Relaxed surfaces of KBa2IrO6 (P21/c)

Miller indices refer to the conventional cell with roughly a = 6.1 Å, b = 6.4 Å, c = 10.6 Å, beta = 124.8°. A slab's termination, or an adsorbate's site, needn't be the most stable one. Unless it was free, the lattice is the bulk crystal's, which may come from another functional.

A (011) slab (32 Ba, 16 Ir, 16 K and 96 O atoms), relaxed in r2SCAN+rVV10 with the first 44 atoms held:
160
Lattice="12.001 0 0 -6.0465 10.592 0 0 0 35.8984" pbc="T T F"
Ir 2.954 1.536 15.437
Ir 8.955 1.536 15.437
Ir -0.069 6.832 15.437
Ir 5.932 6.832 15.437
O 1.397 0.652 16.096
O 7.397 0.652 16.096
O 2.494 3.115 16.377
O 8.495 3.115 16.377
Ba -3.148 8.746 16.432
Ba 2.853 8.746 16.432
O -1.043 5.606 16.497
O 4.957 5.606 16.497
O 1.488 6.486 16.484
O 7.489 6.486 16.484
O -0.529 8.223 16.638
O 5.471 8.223 16.638
O 3.929 0.918 16.935
O 9.929 0.918 16.935
Ba -0.125 3.085 16.938
Ba 5.876 3.085 16.938
K 2.931 5.021 17.949
K 8.932 5.021 17.949
K -0.092 10.317 17.949
K 5.909 10.317 17.949
Ba -0.013 6.957 18.96
Ba 5.987 6.957 18.96
O -4.066 9.124 18.963
O 1.934 9.124 18.963
O 0.391 1.819 19.261
O 6.392 1.819 19.261
O -1.626 3.555 19.415
O 4.374 3.555 19.415
O 0.905 4.436 19.402
O 6.906 4.436 19.402
Ba 3.01 1.296 19.466
Ba 9.011 1.296 19.466
O -2.632 6.927 19.521
O 3.369 6.927 19.521
O -1.535 9.39 19.803
O 4.466 9.39 19.803
Ir -0.069 3.21 20.461
Ir 5.932 3.21 20.461
Ir -3.092 8.506 20.461
Ir 2.908 8.506 20.461
K 8.243 1.33 8.096
K -0.165 7.518 8.263
O 0.873 9.811 8.864
O 0.925 0.938 9.244
O 3.121 3.827 9.228
O 7.667 5.982 9.245
O 4.365 0.199 9.268
O 5.908 8.942 9.304
O 8.921 3.518 9.403
Ba 5.855 4.069 9.359
O 1.711 6.233 9.355
O 10.226 0.452 9.457
Ba -0.406 3.315 9.493
O -1.601 5.811 9.513
Ba -3.425 8.488 9.498
Ba 3.146 8.538 9.712
O 4.37 6.19 9.818
O 6.547 1.621 10.058
Ir -0.198 10.442 10.3
Ir 5.81 10.478 10.332
Ir 8.881 5.14 10.436
Ir 2.843 5.205 10.44
O -0.925 8.677 10.572
Ba 2.763 1.754 11.097
O 1.338 4.229 11.141
O -4.597 9.916 11.336
O 7.406 4.444 11.426
O -0.322 1.402 11.514
O -3.202 6.705 11.532
O 1.249 10.03 11.476
Ba 8.913 1.697 11.573
O 4.022 4.273 11.644
O 4.761 9.493 11.613
O -1.902 4.299 11.703
O 4.907 0.49 11.832
O 2.619 6.498 11.808
Ba -0.166 6.541 11.859
Ba 5.995 6.862 11.977
K 5.854 3.04 12.784
K -2.762 8.843 12.77
K 2.836 8.657 12.995
K 0.021 3.326 13.087
O 2.047 2.075 13.887
Ba -5.982 10.537 13.884
O 7.913 2.14 13.957
Ba -0.022 10.532 14.091
O 6.283 5.4 14.209
Ba 3.117 4.931 14.275
Ba 8.89 4.928 14.269
O 0.446 5.456 14.261
O 6.972 8.015 14.34
O -1.607 7.169 14.372
O 4.395 7.252 14.396
O 0.893 8.086 14.409
O 3.375 10.57 14.471
O -2.62 10.509 14.578
O 4.518 2.408 14.806
O 10.484 2.415 14.757
O 1.379 7.627 21.141
O 7.345 7.634 21.093
O -3.564 10.125 21.321
O 2.442 10.064 21.428
O -1.031 1.956 21.489
O 7.468 2.79 21.502
O 1.469 2.872 21.527
O 4.892 2.027 21.558
O -0.584 4.586 21.637
Ba 2.974 5.114 21.629
Ba 8.746 5.111 21.624
O 5.58 4.642 21.689
Ba 5.839 10.101 21.807
O 3.95 7.902 21.941
O -2.185 7.967 22.011
Ba -0.203 10.097 22.014
K -0.159 6.716 22.811
K 9.027 1.385 22.903
K 2.624 1.199 23.129
K 6.009 7.002 23.115
Ba 5.868 3.18 23.921
Ba 0.029 3.501 24.04
O 9.244 3.544 24.091
O -5.045 9.552 24.067
O 1.764 5.743 24.195
O 7.103 0.549 24.285
O 7.841 5.769 24.254
Ba 2.95 8.345 24.325
O 10.614 0.012 24.422
O 3.064 3.337 24.367
O 0.184 8.64 24.384
O 4.457 5.598 24.472
O 4.459 0.126 24.562
O -1.475 5.813 24.757
Ba -2.901 8.288 24.801
O 0.787 1.365 25.327
Ir 9.02 4.837 25.458
Ir 2.983 4.902 25.463
Ir 0.007 10.156 25.566
Ir 6.015 10.192 25.598
O 5.316 8.421 25.841
O 7.493 3.852 26.08
Ba 8.717 1.504 26.186
Ba 3.287 1.554 26.401
O 1.463 4.231 26.386
Ba 0.268 6.727 26.406
O 1.637 9.59 26.441
O -1.849 3.809 26.543
Ba 6.008 5.973 26.54
O 2.943 6.524 26.496
O 5.955 1.1 26.594
O -4.503 9.843 26.63
O 4.196 4.06 26.654
O -3.259 6.215 26.67
O -1.063 9.104 26.654
O 10.99 0.231 27.034
K 0.027 2.524 27.635
K 3.621 8.712 27.802

A (11-1) slab (24 Ba, 12 Ir, 12 K and 72 O atoms, net moment 1.9 μB), relaxed in r2SCAN+rVV10 with the first 46 atoms held:
120
Lattice="12.1963 0 0 0.0451 12.1509 0 0 0 28.7295" pbc="T T F"
O 11.285 4.641 12.249
O 7.642 5.028 12.21
O 5.209 10.717 12.249
O 1.567 11.103 12.21
O 1.158 1.638 12.257
O 7.279 7.713 12.257
O 1.707 5.191 12.433
O 7.828 11.266 12.433
Ir 0.086 0.108 12.645
Ir 6.184 0.108 12.645
K 3.146 3.146 12.645
K 9.244 3.146 12.645
Ir 0.108 6.184 12.645
Ir 6.206 6.184 12.645
K 3.168 9.221 12.645
K 9.267 9.221 12.645
O 4.584 1.101 12.857
O 10.705 7.177 12.857
O 7.203 1.651 13.041
O 5.134 4.654 13.033
O 1.128 7.726 13.041
O 11.255 10.73 13.033
O 10.846 1.264 13.08
O 4.77 7.34 13.08
O 0.667 0.167 14.443
O 6.788 6.243 14.443
Ba 12.201 3.084 14.534
O 0.103 5.722 14.496
Ba 6.126 9.159 14.534
O 6.224 11.797 14.496
Ba 3.017 6.037 14.631
Ba 9.138 12.113 14.631
Ba 6.42 3.401 14.969
Ba 0.345 9.476 14.969
Ba 3.312 0.279 15.065
O 9.334 3.716 15.104
Ba 9.433 6.354 15.065
O 3.258 9.791 15.104
O 2.65 3.195 15.157
O 8.77 9.271 15.157
O 4.668 2.098 16.52
O 10.788 8.174 16.52
O 8.31 1.712 16.559
O 4.304 4.784 16.566
O 2.234 7.787 16.559
O 10.424 10.859 16.566
O 9.777 2.731 7.121
O 3.699 8.759 7.119
O 10.089 8.426 7.214
K 6.151 0.272 7.852
K 0.03 6.376 7.887
K 0.097 0.202 7.982
K 6.171 6.25 8.003
O 7.996 10.486 8.481
Ir 9.312 9.244 8.552
O 10.586 10.625 8.632
Ir 9.199 3.284 8.672
Ir 3.152 9.373 8.657
O 7.868 1.951 8.814
Ir 3.158 3.209 8.844
O 1.827 4.492 8.763
O 10.54 4.615 8.841
O 8.006 7.886 8.782
O 1.77 8.089 8.835
O 4.537 10.659 8.791
O 1.894 1.869 8.92
O 4.424 4.542 8.893
O 7.928 4.544 8.915
O 1.922 10.677 8.881
O 4.493 1.961 8.989
O 9.892 2.541 10.188
O 3.849 8.663 10.187
O 9.827 8.85 10.256
Ba 9.094 0.082 10.403
Ba 0.164 3.275 10.433
Ba 6.352 9.331 10.416
Ba 2.956 6.25 10.451
Ba 3.335 0.162 10.621
Ba 6.211 3.238 10.643
Ba 9.359 6.249 10.678
Ba 0.174 9.402 10.695
O 11.746 0.052 10.836
O 6.235 0.473 10.79
O 5.679 6.161 10.846
O 0.109 6.601 10.786
O 10.959 2.244 16.743
O 4.868 8.309 16.74
K 6.281 0.237 16.853
Ir 9.349 3.279 16.947
K 0.227 6.313 16.881
Ir 3.258 9.355 16.948
K 0.157 0.204 16.958
Ir 3.208 3.269 16.958
K 6.297 6.286 16.963
Ir 9.333 9.355 16.958
O 7.762 4.32 17.133
O 1.672 10.389 17.139
O 10.433 4.819 17.331
O 4.348 10.896 17.342
O 2.111 1.746 17.358
O 1.755 4.441 17.39
O 8.229 7.841 17.381
O 7.864 10.522 17.365
Ba 8.994 0.243 18.739
Ba 0.024 3.135 18.741
Ba 3.113 6.29 18.672
Ba 6.108 9.23 18.717
O 9.328 2.859 18.834
O 3.765 3.307 18.813
O 3.245 8.931 18.836
O 9.882 9.405 18.809
Ba 3.712 0.596 19.038
Ba 6.409 3.236 18.994
Ba 9.84 6.66 19.029
Ba 0.358 9.284 19.043
O 6.316 0.82 19.372
O 0.089 6.917 19.398
O 5.838 6.45 19.483
O 11.796 0.337 19.621
O 0.858 0.633 19.945

A (10-2) slab (32 Ba, 16 Ir, 16 K and 96 O atoms), relaxed in r2SCAN+rVV10 with the first 84 atoms held:
160
Lattice="10.5063 0 0 0 12.3884 0 0 0 35.4288" pbc="T T F"
K 0 0 12.807
K 5.253 3.097 12.807
K 0 6.194 12.807
K 5.253 9.291 12.807
O 6.355 1.051 13.796
O 1.102 2.046 13.796
O 6.355 7.245 13.796
O 1.102 8.24 13.796
Ba 3.462 0.312 13.971
Ba 8.715 2.785 13.971
Ba 3.462 6.506 13.971
Ba 8.715 8.979 13.971
O 6.726 4.618 14.248
O 1.472 4.674 14.248
O 6.726 10.812 14.248
O 1.472 10.868 14.248
O 8.742 0.16 14.584
O 3.488 2.937 14.584
O 8.742 6.355 14.584
O 3.488 9.131 14.584
Ir 6.98 0 15.261
Ir 1.727 3.097 15.261
Ir 6.98 6.194 15.261
Ir 1.727 9.291 15.261
O 10.471 3.258 15.938
O 5.218 6.034 15.938
O 10.471 9.452 15.938
O 5.218 12.228 15.938
O 1.981 1.52 16.273
O 7.234 1.577 16.273
O 1.981 7.715 16.273
O 7.234 7.771 16.273
Ba 5.244 3.409 16.55
Ba 10.498 5.882 16.55
Ba 5.244 9.603 16.55
Ba 10.498 12.076 16.55
O 2.352 4.148 16.725
O 7.605 5.143 16.725
O 2.352 10.342 16.725
O 7.605 11.337 16.725
K 3.453 0 17.714
K 8.706 3.097 17.714
K 3.453 6.194 17.714
K 8.706 9.291 17.714
O 9.808 1.051 18.704
O 4.555 2.046 18.704
O 9.808 7.245 18.704
O 4.555 8.24 18.704
Ba 6.915 0.312 18.879
Ba 1.662 2.785 18.879
Ba 6.915 6.506 18.879
Ba 1.662 8.979 18.879
O 10.179 4.618 19.155
O 4.926 4.674 19.155
O 10.179 10.812 19.155
O 4.926 10.868 19.155
O 1.689 0.16 19.491
O 6.942 2.937 19.491
O 1.689 6.355 19.491
O 6.942 9.131 19.491
Ir 10.433 0 20.168
Ir 5.18 3.097 20.168
Ir 10.433 6.194 20.168
Ir 5.18 9.291 20.168
O 3.418 3.258 20.845
O 8.671 6.034 20.845
O 3.418 9.452 20.845
O 8.671 12.228 20.845
O 5.434 1.52 21.181
O 0.181 1.577 21.181
O 5.434 7.715 21.181
O 0.181 7.771 21.181
Ba 8.698 3.409 21.457
Ba 3.445 5.882 21.457
Ba 8.698 9.603 21.457
Ba 3.445 12.076 21.457
O 5.805 4.148 21.632
O 0.552 5.143 21.632
O 5.805 10.342 21.632
O 0.552 11.337 21.632
K 6.907 0 22.622
K 1.654 3.097 22.622
K 6.907 6.194 22.622
K 1.654 9.291 22.622
K 2.114 9.822 8.053
K 7.367 11.856 8.053
O 2.799 0.176 8.648
O 8.052 9.115 8.648
O 8.312 1.832 9.024
O 3.058 7.459 9.024
O 8.121 4.601 9.327
O 2.868 4.69 9.326
Ba 0.383 0.729 9.411
Ba 5.145 3.15 9.356
Ba 10.399 6.142 9.357
Ba 5.636 8.562 9.411
O 5.372 0.343 9.475
O 0.023 3.334 9.519
O 5.276 5.958 9.519
O 0.119 8.948 9.475
O 3.873 10.398 9.771
O 9.127 11.281 9.77
Ir 8.962 9.417 10.25
Ir 3.709 12.262 10.25
Ir 8.759 3.144 10.258
Ir 3.506 6.147 10.258
O 3.529 1.733 10.846
O 8.781 7.558 10.846
O 7.027 2.971 11.125
O 1.774 6.319 11.126
O 7.278 9.746 11.1
O 2.025 11.934 11.1
O 9.431 1.763 11.421
O 4.178 7.529 11.421
Ba 7.146 0.024 11.517
Ba 1.894 9.268 11.517
Ba 1.715 3.507 11.672
O 9.307 4.344 11.662
O 4.055 4.947 11.662
Ba 6.968 5.784 11.672
O 9.842 9.872 11.845
O 4.589 11.808 11.845
O 2.528 7.078 23.65
O 2.808 1.168 23.737
O 7.781 2.212 23.65
O 8.061 8.123 23.738
Ba 5.165 2.787 23.824
Ba 10.418 6.504 23.824
Ba 10.316 0.164 23.887
Ba 5.063 9.129 23.888
O 3.158 4.58 24.131
O 8.41 4.711 24.13
O 8.168 10.807 24.153
O 2.914 10.873 24.153
O 10.299 2.775 24.279
O 5.046 6.517 24.279
O 5.142 0.031 24.357
O 10.394 9.261 24.356
Ir 8.583 3.092 25.14
Ir 3.33 6.199 25.14
Ir 3.417 0.074 25.177
Ir 8.67 9.218 25.177
O 1.647 0.121 25.888
Ba 1.669 3.101 25.92
O 6.866 3.5 25.896
O 1.613 5.79 25.896
Ba 6.923 6.191 25.92
O 6.901 9.171 25.888
O 8.665 1.437 25.956
O 3.41 7.855 25.956
O 3.908 1.684 26.112
O 9.162 7.607 26.113
Ba 1.598 9.884 26.202
Ba 6.852 11.796 26.201
O 9.458 4.003 26.508
O 4.206 5.29 26.508
O 9.289 10.332 26.53
O 4.035 11.348 26.53
K 5.16 3.179 27.641
K 10.414 6.113 27.642

A (001) slab (32 Ba, 16 Ir, 16 K and 96 O atoms, net moment 6.2 μB), relaxed in r2SCAN+rVV10 with the first 84 atoms held:
160
Lattice="12.001 0 0 0 12.3884 0 0 0 32.984" pbc="T T F"
O 4.374 1.051 12.239
O 10.375 1.051 12.239
O 4.957 4.618 12.196
O 10.958 4.618 12.196
O 4.374 7.245 12.239
O 10.375 7.245 12.239
O 4.957 10.812 12.196
O 10.958 10.812 12.196
Ir 5.932 0 12.571
Ir 11.932 0 12.571
K 2.931 3.097 12.571
K 8.932 3.097 12.571
Ir 5.932 6.194 12.571
Ir 11.932 6.194 12.571
K 2.931 9.291 12.571
K 8.932 9.291 12.571
O 0.905 1.577 12.946
O 6.906 1.577 12.946
O 1.488 5.143 12.902
O 7.489 5.143 12.902
O 0.905 7.771 12.946
O 6.906 7.771 12.946
O 1.488 11.337 12.902
O 7.489 11.337 12.902
O 5.471 6.034 14.401
O 11.472 6.034 14.401
O 5.471 12.228 14.401
O 11.472 12.228 14.401
Ba 2.853 0.312 14.706
Ba 8.853 0.312 14.706
Ba 5.987 3.409 14.732
Ba 11.988 3.409 14.732
Ba 2.853 6.506 14.706
Ba 8.853 6.506 14.706
Ba 5.987 9.603 14.732
Ba 11.988 9.603 14.732
O 3.369 2.937 15.036
O 9.369 2.937 15.036
O 3.369 9.131 15.036
O 9.369 9.131 15.036
O 1.351 2.046 16.535
O 7.352 2.046 16.535
O 1.934 4.674 16.492
O 7.935 4.674 16.492
O 1.351 8.24 16.535
O 7.352 8.24 16.535
O 1.934 10.868 16.492
O 7.935 10.868 16.492
K 5.909 0 16.867
K 11.909 0 16.867
Ir 2.908 3.097 16.867
Ir 8.909 3.097 16.867
K 5.909 6.194 16.867
K 11.909 6.194 16.867
Ir 2.908 9.291 16.867
Ir 8.909 9.291 16.867
O 3.883 1.52 17.242
O 9.883 1.52 17.242
O 4.466 4.148 17.198
O 10.466 4.148 17.198
O 3.883 7.715 17.242
O 9.883 7.715 17.242
O 4.466 10.342 17.198
O 10.466 10.342 17.198
O 2.448 3.258 18.697
O 8.449 3.258 18.697
O 2.448 9.452 18.697
O 8.449 9.452 18.697
Ba 5.83 2.785 19.002
Ba 11.831 2.785 19.002
Ba 2.964 5.882 19.028
Ba 8.965 5.882 19.028
Ba 5.83 8.979 19.002
Ba 11.831 8.979 19.002
Ba 2.964 12.076 19.028
Ba 8.965 12.076 19.028
O 0.345 0.16 19.332
O 6.346 0.16 19.332
O 0.345 6.355 19.332
O 6.346 6.355 19.332
O 4.911 4.618 20.788
O 10.912 4.618 20.788
O 4.911 10.812 20.788
O 10.912 10.812 20.788
O 3.043 2.979 6.588
O 3.043 9.173 6.588
K 0.11 5.941 8.079
K 5.993 5.937 8.055
K 0.11 12.135 8.079
K 5.993 12.131 8.055
Ir 3.049 2.885 8.28
Ir 3.049 9.079 8.28
O 7.761 1.563 8.715
O 7.761 7.757 8.715
O 10.353 1.569 8.841
Ir 9.039 2.862 8.824
O 10.353 7.763 8.841
Ir 9.039 9.057 8.824
O 1.839 1.617 8.881
O 4.283 1.625 8.879
O 1.839 7.811 8.881
O 4.283 7.819 8.879
O 1.812 4.068 9.02
O 4.274 4.1 8.997
O 7.728 4.154 8.95
O 10.332 4.178 8.976
O 1.812 10.262 9.02
O 4.274 10.295 8.997
O 7.728 10.349 8.95
O 10.332 10.372 8.976
Ba 0.011 2.784 10.53
Ba 6.006 2.787 10.515
Ba 3.028 5.969 10.493
Ba 9.027 5.973 10.451
Ba 0.011 8.978 10.53
Ba 6.006 8.981 10.515
Ba 3.028 12.163 10.493
Ba 9.027 12.167 10.451
O 0.366 0.118 10.746
O 6.344 0.129 10.739
O 0.366 6.312 10.746
O 6.344 6.323 10.739
O 10.326 1.021 20.943
O 10.326 7.215 20.943
O 4.414 1.12 20.97
K 2.904 3.091 21.044
O 4.414 7.314 20.97
K 2.904 9.285 21.044
K 8.941 3.072 21.203
Ir 5.966 6.176 21.187
Ir 11.93 6.178 21.17
K 8.941 9.266 21.203
Ir 5.966 12.371 21.187
Ir 11.93 12.372 21.17
O 1.521 5.128 21.421
O 7.513 5.077 21.389
O 1.521 11.322 21.421
O 7.513 11.271 21.389
O 0.919 1.583 21.489
O 0.919 7.777 21.489
O 7 1.531 21.622
O 7 7.725 21.622
Ba 8.968 0.131 23.041
Ba 5.531 3.275 23.015
Ba 8.968 6.325 23.041
Ba 5.531 9.469 23.015
Ba 2.956 0.378 23.074
O 5.543 5.941 23.059
O 11.591 5.982 23.066
Ba 2.956 6.572 23.074
O 5.543 12.135 23.059
O 11.591 12.176 23.066
Ba 0.419 3.423 23.176
Ba 0.419 9.618 23.176
O 2.98 2.847 23.609
O 2.98 9.041 23.609
O 9.57 2.854 23.901
O 9.57 9.049 23.901
O 8.464 3.597 23.987
O 8.464 9.791 23.987

A (11-1) slab (24 Ba, 12 Ir, 12 K and 72 O atoms), relaxed in r2SCAN+rVV10 with the first 40 atoms held:
120
Lattice="12.1963 0 0 0.0451 12.1509 0 0 0 27.3664" pbc="T T F"
O 11.285 4.641 12.249
O 7.642 5.028 12.21
O 5.209 10.717 12.249
O 1.567 11.103 12.21
O 1.158 1.638 12.257
O 7.279 7.713 12.257
O 1.707 5.191 12.433
O 7.828 11.266 12.433
Ir 0.086 0.108 12.645
Ir 6.184 0.108 12.645
K 3.146 3.146 12.645
K 9.244 3.146 12.645
Ir 0.108 6.184 12.645
Ir 6.206 6.184 12.645
K 3.168 9.221 12.645
K 9.267 9.221 12.645
O 4.584 1.101 12.857
O 10.705 7.177 12.857
O 7.203 1.651 13.041
O 5.134 4.654 13.033
O 1.128 7.726 13.041
O 11.255 10.73 13.033
O 10.846 1.264 13.08
O 4.77 7.34 13.08
O 0.667 0.167 14.443
O 6.788 6.243 14.443
Ba 12.201 3.084 14.534
O 0.103 5.722 14.496
Ba 6.126 9.159 14.534
O 6.224 11.797 14.496
Ba 3.017 6.037 14.631
Ba 9.138 12.113 14.631
Ba 6.42 3.401 14.969
Ba 0.345 9.476 14.969
Ba 3.312 0.279 15.065
O 9.334 3.716 15.104
Ba 9.433 6.354 15.065
O 3.258 9.791 15.104
O 2.65 3.195 15.157
O 8.77 9.271 15.157
O 9.758 2.757 7.113
O 3.683 8.832 7.113
O 3.972 2.355 7.212
O 10.093 8.431 7.212
K 6.077 0.342 7.828
K 12.197 6.417 7.828
K 0.139 0.146 7.888
K 6.26 6.222 7.888
O 1.86 4.425 8.448
O 7.981 10.5 8.448
Ir 3.181 3.188 8.535
Ir 9.302 9.264 8.535
O 4.451 4.571 8.607
O 10.572 10.646 8.607
Ir 9.226 3.29 8.684
Ir 3.15 9.365 8.684
O 1.885 1.823 8.773
O 7.867 1.977 8.833
O 10.58 4.612 8.845
O 8.006 7.898 8.773
O 1.792 8.052 8.833
O 4.505 10.687 8.845
O 7.974 4.562 8.952
O 1.898 10.638 8.951
O 9.957 2.52 10.17
O 3.686 2.814 10.249
O 3.881 8.595 10.17
O 9.807 8.889 10.249
Ba 9.094 0.088 10.385
Ba 0.233 3.271 10.405
Ba 3.018 6.164 10.385
Ba 6.353 9.346 10.405
Ba 3.252 0.189 10.674
Ba 6.244 3.299 10.713
Ba 9.372 6.265 10.674
Ba 0.169 9.375 10.713
O 11.752 0.04 10.838
O 6.196 0.513 10.777
O 5.676 6.116 10.838
O 0.12 6.588 10.777
O 8.296 1.71 16.585
O 2.218 7.786 16.585
O 4.594 2.109 16.743
O 10.922 2.205 16.681
O 4.216 4.78 16.717
O 10.715 8.185 16.743
O 4.844 8.278 16.681
O 10.337 10.856 16.717
K 0.111 0.153 16.862
K 6.233 6.228 16.862
K 6.27 0.288 16.967
Ir 3.082 3.265 17.002
Ir 9.331 3.263 16.956
K 0.194 6.363 16.967
Ir 3.255 9.339 16.956
Ir 9.203 9.341 17.002
O 7.742 4.282 17.17
O 1.667 10.361 17.169
O 1.997 1.695 17.313
O 10.417 4.808 17.325
O 8.118 7.77 17.314
O 4.343 10.882 17.325
O 1.601 4.398 17.364
O 7.721 10.473 17.365
Ba 9.201 0.19 18.727
Ba 12.178 2.86 18.732
Ba 3.127 6.266 18.727
Ba 6.101 8.935 18.732
O 9.427 2.836 18.816
O 3.35 8.912 18.816
O 3.448 3.296 18.913
O 9.57 9.372 18.913
Ba 3.552 0.577 18.983
Ba 9.673 6.654 18.984
Ba 6.057 3.589 19.061
Ba 12.179 9.664 19.06
O 11.719 0.047 19.413
O 5.644 6.123 19.412
O 5.996 1.189 19.513
O 12.117 7.264 19.514

A (011) slab (32 Ba, 16 Ir, 16 K and 96 O atoms), relaxed in r2SCAN+rVV10 with the first 36 atoms held:
160
Lattice="12.001 0 0 -6.0465 10.592 0 0 0 34.8876" pbc="T T F"
Ba 2.899 1.777 15.421
Ba 8.899 1.777 15.421
O -1.043 9.228 15.486
O 4.957 9.228 15.486
O -4.512 10.109 15.473
O 1.488 10.109 15.473
O -0.483 1.254 15.627
O 5.517 1.254 15.627
O -2.072 4.541 15.924
O 3.929 4.541 15.924
Ba -0.125 6.708 15.928
Ba 5.876 6.708 15.928
K -0.046 3.347 16.938
K 5.955 3.347 16.938
K -3.069 8.643 16.938
K 2.931 8.643 16.938
Ba -6.014 10.579 17.949
Ba -0.013 10.579 17.949
O 1.98 2.154 17.953
O 7.981 2.154 17.953
O 0.391 5.441 18.25
O 6.392 5.441 18.25
O -1.626 7.178 18.404
O 4.374 7.178 18.404
O 0.905 8.058 18.391
O 6.906 8.058 18.391
Ba 3.01 4.918 18.456
Ba 9.011 4.918 18.456
O -2.632 10.549 18.51
O 3.369 10.549 18.51
O 4.512 2.42 18.792
O 10.512 2.42 18.792
Ir 2.954 1.536 19.451
Ir 8.955 1.536 19.451
Ir -0.069 6.832 19.451
Ir 5.932 6.832 19.451
O 0.415 2.282 8.109
O 6.415 2.282 8.108
Ba -0.026 7.589 8.134
Ba 5.974 7.589 8.134
O -4.206 9.594 8.195
O 1.794 9.594 8.195
O -2.691 7.324 8.34
O 3.309 7.324 8.34
Ba 3.02 1.493 8.524
Ba 9.02 1.493 8.524
O -1.727 3.831 8.456
O 4.274 3.831 8.456
O 0.709 4.972 8.542
O 6.71 4.972 8.541
O -1.54 9.769 8.702
O 4.46 9.769 8.702
Ir -0.11 3.506 9.325
Ir 5.891 3.507 9.325
Ir -3.039 8.814 9.421
Ir 2.961 8.814 9.421
Ba 2.877 5.401 10.195
Ba 8.878 5.401 10.195
O 1.458 7.864 10.188
O 7.459 7.864 10.187
O 1.499 3.112 10.325
O 7.499 3.112 10.325
O -1.004 2.162 10.364
O 4.996 2.162 10.363
O -3.367 10.281 10.592
O 2.633 10.281 10.593
O -0.616 4.694 10.717
O 5.384 4.694 10.716
O -1.894 8.076 10.756
O 4.107 8.076 10.756
Ba -0.086 10.337 10.912
Ba 5.915 10.337 10.912
K 2.992 1.758 11.919
K 8.992 1.758 11.919
K -0.019 6.87 11.945
K 5.982 6.87 11.945
O 2.036 5.686 12.867
O 8.036 5.686 12.867
Ba 0.036 3.535 12.959
Ba 6.036 3.535 12.959
O 0.379 9.028 13.236
O 6.379 9.028 13.236
Ba -2.983 8.562 13.289
Ba 3.018 8.562 13.289
O 4.45 0.23 13.373
O 10.45 0.23 13.373
O 0.99 1.058 13.363
O 6.991 1.058 13.363
O 3.455 3.55 13.541
O 9.456 3.55 13.541
O -1.47 6.023 13.785
O 4.53 6.023 13.785
Ir 2.968 5.16 14.413
Ir 8.969 5.16 14.413
Ir -0.061 10.441 14.429
Ir 5.94 10.441 14.429
O 1.404 4.306 15.087
O 7.404 4.306 15.087
O -3.512 6.764 15.293
O 2.488 6.764 15.293
O 1.409 0.653 20.108
O 7.41 0.653 20.108
O 2.462 3.11 20.394
O 8.462 3.11 20.394
O -1.029 5.575 20.5
O 4.971 5.575 20.5
O 1.485 6.498 20.485
O 7.486 6.498 20.485
O -0.554 8.183 20.676
O 5.447 8.183 20.676
Ba -3.159 8.758 20.663
Ba 2.842 8.758 20.663
O 3.918 0.967 20.962
O 9.919 0.967 20.962
Ba -0.13 3.085 21.005
Ba 5.871 3.085 21.005
K -0.138 10.342 21.796
K 5.863 10.342 21.796
K 2.925 5.025 21.873
K 8.926 5.025 21.873
Ba -0.07 6.858 23.045
Ba 5.931 6.858 23.045
O -4.512 9.119 23.246
O 1.488 9.119 23.246
O -2.793 7.014 23.343
O 3.207 7.014 23.343
Ba 2.943 1.437 23.425
Ba 8.944 1.437 23.425
O 0.274 1.71 23.404
O 6.274 1.71 23.405
O 0.988 4.34 23.406
O 6.988 4.341 23.406
O -1.874 9.542 23.399
O 4.127 9.542 23.399
O -1.611 3.664 23.465
O 4.389 3.664 23.465
Ir -3.118 8.547 24.458
Ir 2.883 8.547 24.458
Ir -0.082 3.227 24.572
Ir 5.919 3.227 24.572
Ba 2.881 5.097 25.165
Ba 8.882 5.097 25.165
Ba -0.102 10.206 25.173
Ba 5.898 10.206 25.173
O 1.575 7.525 25.414
O 7.576 7.525 25.414
O -3.448 10.132 25.515
O 2.553 10.132 25.515
O -1.157 2.043 25.612
O 4.843 2.043 25.612
O 1.505 2.829 25.563
O 7.505 2.829 25.563
O -1.699 8.002 25.604
O 4.301 8.002 25.604
O -0.489 4.729 25.667
O 5.512 4.729 25.667
K -0.123 6.755 27.016
K 5.878 6.754 27.016
K 2.926 1.47 27.064
K 8.927 1.47 27.064
